Relaxed structures: RbGaCuN2

A uniaxial stress strained RbGaCuN2 along [001]. Positive strain is tensile. Indices refer to the conventional cell of the ordered crystal (P-4m2). The atoms and the rest of the lattice relaxed, so that the only stress is the imposed one.

RbGaCuN2 (P-4m2), +1% uniaxial strain along [001], relaxed in LDA (Quantum ESPRESSO) (doubtful):
{"group": "P-4m2", "cell": {"a": 3.645, "c": 6.226}, "sites": [["Cu", "1a", 0, 0, 0], ["Ga", "1b", 0.5, 0.5, 0], ["N", "2g", 0, 0.5, 0.1298], ["Rb", "1d", 0, 0, 0.5]]}

RbGaCuN2 (P-4m2), +2% uniaxial strain along [001], relaxed in LDA (Quantum ESPRESSO) (doubtful):
{"group": "P-4m2", "cell": {"a": 3.635, "c": 6.287}, "sites": [["Cu", "1a", 0, 0, 0], ["Ga", "1b", 0.5, 0.5, 0], ["N", "2g", 0, 0.5, 0.1309], ["Rb", "1d", 0, 0, 0.5]]}

RbGaCuN2 (P-4m2), +3% uniaxial strain along [001], relaxed in LDA (Quantum ESPRESSO) (doubtful):
{"group": "P-4m2", "cell": {"a": 3.627, "c": 6.349}, "sites": [["Cu", "1a", 0, 0, 0], ["Ga", "1b", 0.5, 0.5, 0], ["N", "2g", 0, 0.5, 0.1315], ["Rb", "1d", 0, 0, 0.5]]}

RbGaCuN2 (P-4m2), +3% uniaxial strain along [001], other dimensions held, relaxed in LDA (Quantum ESPRESSO) (doubtful):
{"group": "P-4m2", "cell": {"a": 3.655, "c": 6.349}, "sites": [["Cu", "1a", 0, 0, 0], ["Ga", "1b", 0.5, 0.5, 0], ["N", "2g", 0, 0.5, 0.1274], ["Rb", "1d", 0, 0, 0.5]]}
